Relaxed surfaces of YbMnSi (Pnma)

Miller indices refer to the conventional cell with roughly a = 6.8 Å, b = 4.0 Å, c = 7.9 Å. A slab's termination, or an adsorbate's site, needn't be the most stable one. Unless it was free, the lattice is the bulk crystal's, which may come from another functional.

A (001) slab with H added as an adsorbate (HMn8Si8Yb8, net moment 0.3 μB), relaxed in RPBE with the first 12 atoms held:
25
Lattice="4.2254 7.1144 0 -4.2254 7.1144 0 0 0 21.9433" pbc="T T F"
Yb 1.056 3.564 6.326
Yb 1.056 10.678 6.326
Si -1.056 8.654 7.003
Si 3.169 8.654 7.003
Mn -1.056 6.245 7.4
Mn 3.169 6.245 7.4
Mn -3.169 8.043 8.152
Mn 1.056 8.043 8.152
Si -3.169 5.567 8.605
Si 1.056 5.567 8.605
Yb -1.056 3.499 9.171
Yb -1.056 10.613 9.171
Yb -1.056 7.04 10.233
Yb 3.169 7.055 10.289
Si 1.055 2.007 10.787
Si 1.057 9.121 10.787
Mn 1.082 4.48 11.275
Mn 1.031 11.594 11.275
Mn -1.056 2.663 12.013
Mn -1.056 9.741 12.154
Si -1.056 5.064 12.391
Si -1.056 12.238 12.46
Yb -3.049 7.179 13.122
Yb 0.936 7.179 13.122
H -1.056 8.498 13.514

A (001) slab with N added as an adsorbate (Mn8NSi8Yb8, net moment 2.6 μB), relaxed in RPBE with the first 12 atoms held:
25
Lattice="4.2254 7.1144 0 -4.2254 7.1144 0 0 0 21.9433" pbc="T T F"
Yb 1.056 3.564 6.326
Yb 1.056 10.678 6.326
Si -1.056 8.654 7.003
Si 3.169 8.654 7.003
Mn -1.056 6.245 7.4
Mn 3.169 6.245 7.4
Mn -3.169 8.043 8.152
Mn 1.056 8.043 8.152
Si -3.169 5.567 8.605
Si 1.056 5.567 8.605
Yb -1.056 3.499 9.171
Yb -1.056 10.613 9.171
Yb -1.056 7.029 10.249
Yb 3.169 7.035 10.343
Si 1.1 2.019 10.804
Si 1.013 9.134 10.804
Mn 1.056 4.463 11.264
Mn 1.057 11.577 11.264
Mn -1.056 2.629 12.027
Mn -1.056 9.632 12.054
Si -1.056 5.018 12.385
Si -1.056 12.036 12.364
Yb -2.972 7.228 13.154
Yb 0.859 7.228 13.154
N -1.056 8.468 13.271
